Relaxed structures from a DFT study of interstitial H near the interface of SiO2 on Si(111)

They can include metastable forms and reference structures, such as a clean host or a free molecule. Learned potentials proposed many of the starting structures, and made any amorphous part.

A periodic cell (H7O85Si182, net moment 1 μB), relaxed in r2SCAN:
274
Lattice="11.5491 0 0 0 13.3358 0 -0.2515 0.7446 30.4363" pbc="T T T"
Si 9.526 3.636 0.571
Si 9.586 10.294 0.639
Si 11.451 0.3 0.702
Si 1.955 3.483 0.73
Si 0.033 6.938 0.735
Si 3.763 6.972 0.733
Si 1.854 10.318 0.71
Si 5.642 10.38 0.668
Si 3.78 0.422 0.783
Si 5.678 3.631 0.828
Si 7.625 6.884 0.833
Si 7.633 0.317 0.971
Si 7.604 9.197 1.345
Si 11.458 2.534 1.428
Si 7.644 2.557 1.508
Si 1.902 5.754 1.478
Si 9.614 5.832 1.473
Si 3.768 9.204 1.486
Si 11.492 9.18 1.479
Si 9.562 12.494 1.495
Si 1.858 12.55 1.457
Si 5.67 12.562 1.529
Si 5.667 5.852 1.575
Si 3.818 2.535 1.748
Si 11.476 2.52 3.813
Si 1.882 5.802 3.844
Si 9.594 5.834 3.837
Si 3.789 9.191 3.845
Si 7.628 9.189 3.751
Si 11.488 9.179 3.836
Si 1.857 12.524 3.83
Si 9.572 12.495 3.844
Si 7.652 2.543 3.861
Si 5.696 5.853 3.912
Si 5.683 12.52 3.875
Si 3.799 2.515 4.041
Si 9.563 1.393 4.614
Si 11.497 4.722 4.642
Si 7.652 4.76 4.649
Si 1.864 8.047 4.595
Si 5.718 8.091 4.624
Si 9.548 8.072 4.589
Si 7.628 11.393 4.599
Si 11.493 11.398 4.637
Si 1.83 1.393 4.66
Si 5.747 1.395 4.683
Si 3.787 4.748 4.724
Si 3.761 11.405 4.658
Si 1.841 1.384 7.02
Si 5.733 1.385 7.025
Si 9.566 1.391 6.977
Si -0.054 4.725 6.993
Si 7.65 4.752 6.997
Si 1.868 8.053 6.957
Si 5.721 8.08 6.986
Si 9.555 8.066 6.966
Si -0.059 11.392 6.989
Si 3.773 11.396 7.014
Si 7.639 11.385 6.965
Si 3.79 4.737 7.052
Si 3.784 0.285 7.796
Si 7.652 0.262 7.775
Si 11.467 0.269 7.799
Si 1.857 3.612 7.793
Si 5.734 3.619 7.773
Si 9.563 3.617 7.76
Si -0.061 6.956 7.753
Si 3.792 6.967 7.778
Si 7.635 6.967 7.792
Si 1.848 10.265 7.771
Si 5.712 10.295 7.78
Si 9.562 10.284 7.77
Si 7.645 0.256 10.128
Si 1.863 3.61 10.14
Si 5.742 3.612 10.116
Si 9.566 3.616 10.109
Si -0.048 6.952 10.116
Si 3.794 6.95 10.126
Si 1.843 10.255 10.121
Si 5.717 10.286 10.138
Si 9.566 10.283 10.138
Si -0.084 0.262 10.157
Si 3.788 0.279 10.162
Si 7.637 6.96 10.154
Si -0.077 2.498 10.9
Si 3.81 2.528 10.899
Si 7.658 2.479 10.892
Si 1.873 5.832 10.917
Si 5.705 5.823 10.918
Si 9.577 5.843 10.889
Si 3.779 9.172 10.891
Si 7.645 9.186 10.935
Si 1.849 12.472 10.898
Si 5.718 12.499 10.944
Si -0.079 9.155 10.951
Si 9.539 12.491 10.973
Si -0.07 2.494 13.243
Si 3.827 2.547 13.245
Si 7.674 2.47 13.24
Si 9.597 5.841 13.236
Si 3.772 9.165 13.229
Si 1.843 12.452 13.243
Si 1.887 5.824 13.28
Si 5.7 5.805 13.278
Si -0.09 9.142 13.327
Si 7.652 9.181 13.294
Si 5.718 12.494 13.312
Si 9.516 12.493 13.349
Si 1.897 1.377 13.859
Si 7.678 4.704 13.938
Si 5.728 1.41 14.031
Si -0.044 4.71 14.037
Si 5.705 8.054 13.951
Si 3.779 11.366 14.043
Si 9.581 1.395 14.126
Si 1.873 8.043 14.057
Si 9.524 8.02 14.136
Si -0.106 11.377 14.081
Si 3.778 4.733 14.187
Si 7.6 11.364 14.208
Si 1.936 1.346 16.143
Si 7.709 4.663 16.252
Si 5.696 8.046 16.262
Si 5.726 1.415 16.375
Si -0.013 4.715 16.387
Si 1.883 8.039 16.41
Si 3.75 11.346 16.392
Si 11.389 11.363 16.441
Si 9.609 1.411 16.519
Si 9.489 7.95 16.529
Si 3.778 4.728 16.63
Si 7.558 11.333 16.633
Si 3.809 13.588 17.048
Si 7.459 6.801 17.143
Si 1.779 10.273 17.118
Si 0.069 13.623 17.074
Si 1.819 3.451 17.168
Si 5.812 3.646 17.154
Si -0.034 6.929 17.187
Si 7.615 13.645 17.19
Si 9.624 3.678 17.257
Si 3.851 7.043 17.291
Si 5.565 10.15 17.293
Si 9.506 10.163 17.316
H 3.768 13.628 18.527
O 0.525 0.459 18.661
O 1.527 2.997 18.748
O 6.922 6.495 18.697
O 7.435 0.535 18.817
O 6.16 3.887 18.76
O 1.674 10.294 18.754
O 9.738 3.9 18.901
O 4.117 7.424 18.899
O 5.254 9.825 18.905
O 9.583 9.937 18.963
Si 0.186 6.811 19.517
Si 1.188 1.633 19.56
Si 6.569 5.198 19.631
H 1.234 5.828 19.879
Si 4.546 8.687 19.852
O 10.28 6.259 20.076
O 0.621 8.27 20.137
O 7.991 11.658 20.079
Si 9.522 4.819 20.232
Si 1.638 9.544 20.176
Si 8.041 13.266 20.171
O 2.525 1.069 20.27
Si 8.919 10.369 20.372
O 9.551 13.781 20.372
O 7.928 4.934 20.461
O 5.306 5.423 20.627
O 3.166 9.166 20.551
O 0.128 1.917 20.74
O 8.004 9.218 21.037
O 5.562 8.387 21.101
O 1.136 10.627 21.255
O 10.06 10.723 21.439
O 7.209 13.763 21.428
Si 10.655 0.887 21.458
O 4.759 1.336 21.531
O 10.088 4.144 21.568
Si 3.163 1.431 21.699
O -0.12 12.895 21.946
Si 6.718 9.095 22.012
Si -0.106 11.282 22.032
O 2.712 2.926 22.141
Si 5.189 5.523 22.235
Si 6.016 0.826 22.394
O 6.215 10.549 22.517
O 1.389 6.795 22.614
O 10.044 1.758 22.687
O 6.641 6.072 22.67
O 3.948 6.445 22.748
Si 10.427 3.332 22.906
O 5.117 4.076 22.949
O 2.648 13.743 22.852
H 0.601 7.187 22.995
O 0.425 3.477 23.252
O 5.574 12.915 23.293
O 6.552 1.958 23.394
O 7.129 8.378 23.43
Si 1.989 3.376 23.527
Si 2.572 6.324 23.619
O -0.005 10.833 23.569
Si 6.017 11.473 23.82
Si 7.029 6.867 24.006
Si 5.936 3.269 24.074
O 2.495 4.784 24.075
O 9.682 3.956 24.185
Si 2.267 0.68 24.411
O 2.308 2.271 24.662
O 7.169 4.035 24.75
O 8.411 6.277 24.651
O 7.37 11.55 24.724
O 0.756 13.554 24.683
O 4.819 11 24.792
O 2.302 10.872 24.945
H 9.872 13.041 24.866
O 5.791 6.62 25.047
O 2.411 7.127 25.028
Si 0.723 10.563 24.971
Si 8.591 4.702 25.081
O 4.903 2.933 25.266
O 0.604 8.996 25.288
O 3.327 13.235 25.351
Si 3.558 11.646 25.571
Si 11.11 13.025 25.639
Si 1.511 7.934 26.099
O 0.022 11.518 26.071
Si 7.579 11.95 26.279
O 7.556 13.571 26.416
Si 5.742 6.256 26.631
O 8.947 4.528 26.651
Si 5.046 3.25 26.843
O 8.958 11.318 26.847
O 10.942 13.944 26.946
O 5.782 4.688 27.004
O 0.392 7.135 26.984
O 7.068 6.985 27.15
O 2.522 8.623 27.167
O 6.386 11.343 27.175
O 3.786 11.437 27.167
O 4.397 6.819 27.294
O 5.907 2.056 27.495
O 3.629 3.307 27.584
Si 7.259 1.213 27.681
O 10.858 3.112 27.825
O 10.638 9.38 27.765
O 1.542 1.794 27.905
O 8.447 2.252 27.934
Si 9.325 3.61 27.934
Si -0.053 1.637 28.046
Si 3.799 8.115 28.024
O 4.947 9.256 28.046
Si 9.314 10.284 28.043
Si 5.077 10.858 27.958
O 9.495 7.048 28.083
Si 10.929 7.799 28.072
O 8.071 9.242 28.164
Si 7.993 7.628 28.269
Si 2.675 2.638 28.689
O 7.15 13.596 29.001
H 6.429 12.95 29.058
O 9.128 4.382 29.348
O 9.457 11.105 29.424
O 11.111 1.039 29.493
O 0.023 7.654 29.538
O 3.391 7.73 29.524
O 5.223 11.448 29.463
O 3.502 1.576 29.608
O 1.986 3.826 29.571
O 7.296 7.264 29.663
H 1.613 11.037 29.652
H 5.314 4.353 29.777

A periodic cell (H7O85Si182, charge +1), relaxed in r2SCAN:
274
Lattice="11.5491 0 0 0 13.3358 0 -0.2515 0.7446 30.4363" pbc="T T T"
Si 7.592 0.214 0.647
Si 9.495 3.636 0.552
Si 1.963 3.47 0.731
Si 0.015 6.893 0.719
Si 3.739 6.926 0.721
Si 1.848 10.259 0.696
Si 5.602 10.34 0.668
Si 9.59 10.267 0.654
Si 11.428 0.252 0.824
Si 3.794 0.402 0.787
Si 5.656 3.606 0.805
Si 7.604 6.852 0.835
Si 7.585 9.171 1.319
Si 7.62 2.466 1.4
Si 11.443 2.529 1.376
Si 1.875 12.499 1.429
Si 1.882 5.726 1.491
Si 9.596 5.812 1.484
Si 3.754 9.148 1.501
Si 11.485 9.132 1.472
Si 5.669 12.516 1.515
Si 9.495 12.458 1.517
Si 5.645 5.821 1.574
Si 3.81 2.508 1.76
Si 7.615 9.156 3.733
Si 7.632 2.471 3.79
Si 11.463 2.478 3.786
Si 9.577 5.798 3.838
Si 3.77 9.146 3.85
Si 11.47 9.136 3.828
Si 1.845 12.492 3.815
Si 1.865 5.771 3.852
Si 5.676 5.818 3.906
Si 5.687 12.497 3.867
Si 9.538 12.474 3.868
Si 3.786 2.488 4.048
Si 9.545 1.372 4.609
Si 7.631 4.697 4.6
Si 11.48 4.683 4.633
Si 1.845 8.014 4.606
Si 9.527 8.039 4.588
Si 5.708 8.057 4.62
Si 7.607 11.35 4.612
Si 3.759 11.373 4.631
Si 11.476 11.362 4.611
Si 1.817 1.361 4.651
Si 5.734 1.364 4.682
Si 3.771 4.72 4.731
Si 1.827 1.356 7.013
Si 5.724 1.36 7.024
Si 9.552 1.368 6.975
Si 7.635 4.703 6.962
Si 11.482 4.69 6.987
Si 1.852 8.024 6.963
Si 9.542 8.037 6.963
Si 5.711 8.051 6.98
Si 3.765 11.373 6.994
Si 7.627 11.355 6.975
Si 11.472 11.366 6.972
Si 3.777 4.711 7.057
Si 7.64 0.236 7.775
Si 11.452 0.241 7.79
Si 3.773 0.259 7.786
Si 1.844 3.583 7.791
Si 5.722 3.593 7.772
Si 9.548 3.591 7.757
Si 3.78 6.942 7.777
Si 7.622 6.925 7.77
Si 11.473 6.924 7.75
Si 1.836 10.243 7.756
Si 5.697 10.266 7.776
Si 9.551 10.254 7.77
Si 1.852 3.588 10.139
Si 5.733 3.592 10.116
Si 9.554 3.596 10.107
Si -0.06 6.928 10.115
Si 3.784 6.93 10.125
Si 7.626 6.929 10.139
Si 1.833 10.238 10.111
Si 5.705 10.265 10.135
Si 9.558 10.26 10.138
Si 7.635 13.573 10.128
Si 3.778 0.26 10.155
Si 11.453 13.576 10.15
Si -0.088 2.477 10.895
Si 3.801 2.509 10.895
Si 7.649 2.46 10.894
Si 1.864 5.812 10.915
Si 5.695 5.804 10.917
Si 9.565 5.823 10.887
Si -0.086 9.133 10.949
Si 3.768 9.152 10.889
Si 7.633 9.159 10.924
Si 1.839 12.454 10.891
Si 5.708 12.479 10.939
Si 9.529 12.47 10.97
Si -0.078 2.48 13.239
Si 3.82 2.536 13.243
Si 7.668 2.456 13.243
Si 9.586 5.827 13.235
Si 3.766 9.15 13.229
Si 1.834 12.438 13.238
Si 1.881 5.812 13.279
Si 5.692 5.792 13.278
Si -0.095 9.126 13.329
Si 7.642 9.164 13.288
Si 5.71 12.481 13.308
Si 9.507 12.48 13.347
Si 1.889 1.365 13.852
Si 7.668 4.691 13.942
Si 5.719 1.398 14.027
Si -0.052 4.699 14.028
Si 5.698 8.04 13.959
Si 3.77 11.353 14.037
Si 9.576 1.381 14.127
Si 1.87 8.03 14.063
Si 9.514 8.007 14.136
Si -0.115 11.365 14.078
Si 3.772 4.723 14.188
Si 7.592 11.35 14.202
Si 1.933 1.343 16.136
Si 7.7 4.656 16.257
Si 5.696 8.039 16.277
Si 5.718 1.409 16.37
Si -0.017 4.712 16.376
Si 1.886 8.035 16.419
Si 3.743 11.341 16.386
Si 11.381 11.36 16.438
Si 9.609 1.404 16.522
Si 9.479 7.943 16.532
Si 3.778 4.73 16.636
Si 7.552 11.33 16.629
Si 3.803 13.581 17.041
Si 1.771 10.273 17.113
Si 0.073 13.62 17.079
Si 1.817 3.454 17.154
Si 5.806 3.637 17.163
Si 9.622 3.675 17.246
Si 7.452 6.788 17.167
Si -0.037 6.927 17.176
Si 7.61 13.645 17.184
Si 3.855 7.045 17.318
Si 5.56 10.151 17.292
Si 9.498 10.158 17.315
H 3.758 13.617 18.521
O 0.55 0.457 18.662
O 1.522 3.008 18.735
O 6.921 6.466 18.723
O 1.655 10.312 18.748
O 7.421 0.545 18.81
O 6.15 3.867 18.772
O 9.74 3.906 18.888
O 4.139 7.43 18.925
O 5.246 9.843 18.907
O 9.57 9.933 18.964
Si 0.164 6.825 19.505
Si 1.202 1.645 19.552
Si 6.569 5.166 19.656
H 1.2 5.837 19.887
Si 4.54 8.715 19.867
O 10.246 6.286 20.045
O 0.599 8.285 20.125
O 7.986 11.671 20.064
Si 9.527 4.828 20.215
Si 1.618 9.556 20.167
Si 8.037 13.278 20.158
O 2.552 1.117 20.269
O 9.55 13.793 20.349
Si 8.91 10.381 20.369
O 7.934 4.896 20.48
O 3.144 9.179 20.543
O 0.137 1.926 20.731
O 5.314 5.371 20.674
O 5.537 8.476 21.147
O 7.993 9.244 21.055
O 1.123 10.638 21.254
Si 10.649 0.905 21.436
O 10.05 10.746 21.435
O 7.216 13.769 21.427
O 4.79 1.417 21.542
O 10.161 4.177 21.535
Si 3.191 1.489 21.693
O -0.129 12.917 21.942
Si 6.715 9.165 22.045
Si -0.117 11.304 22.02
O 2.736 2.981 22.145
Si 5.197 5.519 22.279
Si 6.045 0.886 22.395
O 1.393 6.807 22.577
O 6.303 10.639 22.585
O 10.026 1.786 22.656
O 6.649 6.099 22.675
O 3.948 6.451 22.758
O 2.675 13.791 22.844
Si 10.448 3.35 22.874
H 0.591 7.194 22.933
O 5.125 4.115 23.086
O 0.438 3.428 23.275
O 5.568 13.002 23.316
O 6.632 2.019 23.373
Si 2.006 3.404 23.534
O 7.105 8.421 23.456
Si 2.559 6.352 23.606
O -0.017 10.875 23.567
Si 6.034 11.574 23.868
Si 7.027 6.904 24.007
Si 6.008 3.278 24.141
O 9.7 4.018 24.131
O 2.461 4.823 24.096
Si 2.29 0.72 24.397
O 8.424 6.339 24.642
O 2.368 2.306 24.672
O 0.755 13.634 24.654
O 7.226 4.066 24.826
O 4.819 11.05 24.793
O 7.334 11.748 24.842
H 9.848 13.089 24.828
O 2.293 10.875 24.943
O 5.794 6.622 25.047
O 2.375 7.18 25
Si 0.711 10.591 24.963
Si 8.648 4.772 25.058
O 0.554 9.036 25.308
O 5.046 2.833 25.364
O 3.296 13.245 25.366
Si 3.544 11.658 25.574
Si 11.105 13.065 25.566
Si 1.466 7.952 26.085
O 0.017 11.58 26.051
Si 7.524 11.968 26.433
O 9.11 4.65 26.613
Si 5.721 6.289 26.632
O 7.49 13.536 26.834
O 10.925 0.661 26.894
Si 5.085 3.259 26.918
O 8.939 11.311 26.893
O 5.775 4.723 27.04
O 0.342 7.136 26.951
O 7.017 7.079 27.157
O 2.459 8.616 27.185
O 6.365 11.223 27.246
O 3.758 11.436 27.167
O 4.344 6.815 27.259
O 3.603 3.278 27.55
O 5.917 2.156 27.752
O 8.501 2.386 27.788
O 10.641 9.393 27.812
O 10.912 3.158 27.929
Si 9.375 3.726 27.905
Si 7.288 1.349 27.952
Si -0.047 1.676 27.968
O 1.533 1.734 28.041
Si 3.74 8.089 28.024
Si 5.012 10.833 27.998
O 9.457 7.073 28.059
Si 10.905 7.793 28.063
O 4.878 9.228 28.075
Si 9.325 10.3 28.095
Si 7.965 7.651 28.297
O 8.09 9.27 28.326
Si 2.71 2.641 28.716
H 10.482 13.369 29.191
O 9.138 4.459 29.326
O 7.349 0.723 29.442
O 10.954 0.86 29.414
O 9.526 11.217 29.432
O 0.002 7.593 29.523
O 3.338 7.662 29.518
O 5.076 11.397 29.503
O 3.549 1.587 29.62
O 2.017 3.84 29.57
H 1.607 10.982 29.638
O 7.276 7.206 29.671
H 5.24 4.357 29.76

A periodic cell (H7O85Si182, charge +1), relaxed in r2SCAN:
274
Lattice="11.5491 0 0 0 13.3358 0 -0.2515 0.7446 30.4363" pbc="T T T"
Si 9.53 3.635 0.522
Si 7.561 0.233 0.605
Si 0.232 0.479 0.599
Si 3.822 0.407 0.745
Si 1.985 3.486 0.717
Si 0.022 6.892 0.71
Si 3.751 6.932 0.709
Si 9.544 10.169 0.651
Si 1.838 10.254 0.675
Si 5.588 10.33 0.659
Si 5.668 3.596 0.789
Si 7.592 6.813 0.816
H 10.627 12.882 1.164
Si 7.54 9.118 1.333
Si 7.645 2.474 1.38
Si 1.951 12.481 1.433
Si 11.468 2.601 1.452
Si 1.897 5.737 1.481
Si 9.599 5.806 1.47
Si 3.741 9.148 1.5
Si 11.483 9.126 1.48
Si 5.672 12.509 1.502
Si 5.639 5.802 1.569
Si 9.235 12.285 1.601
Si 3.823 2.5 1.74
Si 7.596 9.136 3.743
Si 7.629 2.467 3.775
Si 11.467 2.484 3.829
Si 1.862 5.763 3.845
Si 9.571 5.791 3.828
Si 3.757 9.141 3.849
Si 11.462 9.123 3.831
Si 1.836 12.495 3.811
Si 5.669 5.81 3.901
Si 5.67 12.493 3.86
Si 9.5 12.454 3.914
Si 3.786 2.482 4.031
Si 9.534 1.371 4.609
Si 7.626 4.691 4.594
Si 11.474 4.691 4.649
Si 1.837 8.004 4.609
Si 5.69 8.045 4.627
Si 9.517 8.028 4.589
Si 7.567 11.327 4.637
Si 3.743 11.368 4.632
Si 11.466 11.351 4.602
Si 1.822 1.358 4.658
Si 5.731 1.36 4.673
Si 3.766 4.711 4.726
Si 1.823 1.35 7.018
Si 5.717 1.355 7.018
Si 9.541 1.361 6.976
Si 7.628 4.696 6.958
Si 11.474 4.693 6.998
Si 1.842 8.017 6.965
Si 5.697 8.04 6.986
Si 9.531 8.029 6.964
Si 7.604 11.343 6.994
Si 3.755 11.368 6.996
Si 11.462 11.362 6.967
Si 3.769 4.702 7.052
Si 7.629 0.23 7.777
Si 11.444 0.236 7.787
Si 3.769 0.254 7.789
Si 1.836 3.579 7.793
Si 5.714 3.587 7.769
Si 9.539 3.585 7.757
Si 3.768 6.931 7.78
Si 7.612 6.917 7.77
Si 11.463 6.923 7.759
Si 1.825 10.238 7.753
Si 9.541 10.247 7.768
Si 5.678 10.253 7.788
Si 1.842 3.582 10.14
Si 5.724 3.586 10.114
Si 9.544 3.589 10.107
Si -0.07 6.924 10.121
Si 3.773 6.922 10.127
Si 7.616 6.922 10.139
Si 1.822 10.233 10.11
Si 5.691 10.257 10.143
Si 9.548 10.254 10.137
Si 7.624 13.567 10.129
Si 11.443 13.57 10.148
Si 3.771 0.254 10.157
Si 3.792 2.503 10.896
Si 7.638 2.454 10.894
Si 11.451 2.471 10.894
Si 1.853 5.806 10.918
Si 5.684 5.797 10.918
Si 9.555 5.817 10.887
Si 3.753 9.144 10.891
Si 7.623 9.152 10.924
Si 1.83 12.449 10.888
Si 5.698 12.473 10.942
Si 11.453 9.13 10.951
Si 9.519 12.465 10.969
Si -0.089 2.475 13.238
Si 3.81 2.532 13.244
Si 7.657 2.452 13.243
Si 9.576 5.822 13.235
Si 3.754 9.144 13.23
Si 1.824 12.435 13.235
Si 1.871 5.806 13.282
Si 5.682 5.787 13.279
Si -0.105 9.123 13.33
Si 7.633 9.159 13.288
Si 5.701 12.476 13.31
Si 9.497 12.475 13.345
Si 1.879 1.36 13.851
Si 7.658 4.686 13.94
Si 5.709 1.393 14.027
Si -0.062 4.693 14.029
Si 5.688 8.035 13.958
Si 3.759 11.349 14.034
Si 9.565 1.376 14.126
Si 1.858 8.025 14.064
Si 9.504 8.002 14.135
Si 11.424 11.362 14.075
Si 3.762 4.718 14.191
Si 7.583 11.345 14.203
Si 1.922 1.339 16.135
Si 7.691 4.652 16.253
Si 5.686 8.037 16.275
Si 5.707 1.406 16.37
Si -0.026 4.709 16.377
Si 1.875 8.031 16.418
Si 3.732 11.338 16.382
Si 11.371 11.357 16.433
Si 9.597 1.402 16.52
Si 9.471 7.939 16.529
Si 3.767 4.726 16.639
Si 7.544 11.327 16.631
Si 3.791 13.578 17.04
Si 1.76 10.27 17.109
Si 0.06 13.616 17.076
Si 1.806 3.449 17.156
Si 5.797 3.634 17.16
Si 9.612 3.673 17.247
Si 7.444 6.785 17.161
Si -0.047 6.923 17.177
Si 7.598 13.644 17.186
Si 3.845 7.044 17.317
Si 5.549 10.15 17.288
Si 9.491 10.154 17.312
H 3.747 13.612 18.519
O 1.511 2.998 18.734
O 6.916 6.463 18.715
O 1.643 10.311 18.742
O 0.532 13.788 18.657
O 7.409 0.549 18.81
O 6.149 3.863 18.766
O 9.73 3.905 18.887
O 4.127 7.434 18.921
O 5.229 9.846 18.9
O 9.573 9.928 18.959
Si 0.152 6.825 19.508
Si 1.186 1.636 19.553
Si 6.562 5.165 19.651
H 1.189 5.838 19.89
Si 4.524 8.72 19.864
O 10.233 6.287 20.042
O 7.984 11.668 20.038
O 0.585 8.288 20.121
Si 9.518 4.827 20.217
Si 1.603 9.561 20.165
Si 8.026 13.274 20.157
O 2.534 1.097 20.263
Si 8.905 10.38 20.36
O 9.535 13.796 20.351
O 7.924 4.894 20.477
O 3.129 9.182 20.539
O 0.121 1.921 20.728
O 5.299 5.375 20.655
O 7.981 9.244 21.036
O 5.525 8.484 21.14
O 1.106 10.646 21.245
Si 10.632 0.905 21.442
O 10.035 10.746 21.434
O 7.201 13.743 21.43
O 4.775 1.385 21.526
O 10.155 4.179 21.535
Si 3.177 1.468 21.687
O -0.148 12.917 21.949
Si 6.707 9.172 22.033
Si -0.131 11.304 22.025
O 2.735 2.967 22.13
Si 5.18 5.526 22.26
Si 6.028 0.87 22.392
O 1.371 6.806 22.576
O 6.3 10.647 22.572
O 10.008 1.793 22.655
O 6.631 6.115 22.65
O 3.929 6.456 22.736
O 2.66 13.777 22.84
Si 10.447 3.351 22.875
H 0.571 7.186 22.945
O 5.112 4.12 23.061
O 0.441 3.411 23.259
O 5.558 12.996 23.329
O 6.606 2.017 23.357
O 7.099 8.43 23.441
Si 2.009 3.391 23.522
Si 2.546 6.347 23.594
O -0.025 10.86 23.564
Si 6.033 11.567 23.869
Si 7.02 6.911 23.983
Si 5.996 3.286 24.117
O 9.719 4.034 24.135
O 2.458 4.815 24.075
Si 2.286 0.711 24.399
O 8.42 6.349 24.609
O 2.381 2.299 24.658
O 0.758 13.621 24.666
O 7.23 4.074 24.768
O 4.822 11.031 24.792
O 7.336 11.735 24.838
O 2.292 10.871 24.927
H 9.861 13.094 24.87
Si 8.642 4.785 25.038
O 5.789 6.629 25.025
O 2.373 7.168 24.993
Si 0.708 10.591 24.963
O 0.559 9.032 25.306
O 5.046 2.868 25.358
O 3.309 13.237 25.354
Si 3.543 11.649 25.563
Si 11.117 13.074 25.613
Si 1.469 7.946 26.078
O 0.023 11.57 26.058
Si 7.539 11.972 26.426
O 9.061 4.676 26.602
Si 5.744 6.295 26.611
O 7.524 13.544 26.807
O 10.959 0.659 26.931
Si 5.135 3.288 26.912
O 0.348 7.13 26.95
O 8.941 11.3 26.893
O 5.855 4.737 27.021
O 7.036 7.096 27.12
O 2.473 8.601 27.175
O 3.753 11.424 27.158
O 4.367 6.799 27.258
O 6.368 11.258 27.254
O 3.687 3.379 27.603
O 5.955 2.159 27.72
O 10.957 3.205 27.75
O 1.612 1.83 27.822
O 8.535 2.395 27.801
O 10.636 9.382 27.803
Si 7.329 1.354 27.925
Si 9.428 3.728 27.855
Si 0.016 1.721 27.956
Si 3.76 8.082 28.005
O 4.898 9.223 28.045
Si 5.015 10.83 27.982
O 9.466 7.059 28.076
Si 10.909 7.787 28.057
Si 9.315 10.284 28.087
Si 7.969 7.639 28.28
O 8.077 9.252 28.297
Si 2.719 2.662 28.654
O 9.232 4.441 29.305
O 7.331 0.72 29.418
O 11.211 1.162 29.452
O 0.015 7.6 29.519
O 3.362 7.67 29.508
O 9.474 11.13 29.462
O 5.059 11.374 29.498
O 3.51 1.575 29.581
O 1.978 3.804 29.563
H 1.598 10.973 29.62
H 5.251 4.356 29.745
O 7.267 7.185 29.65
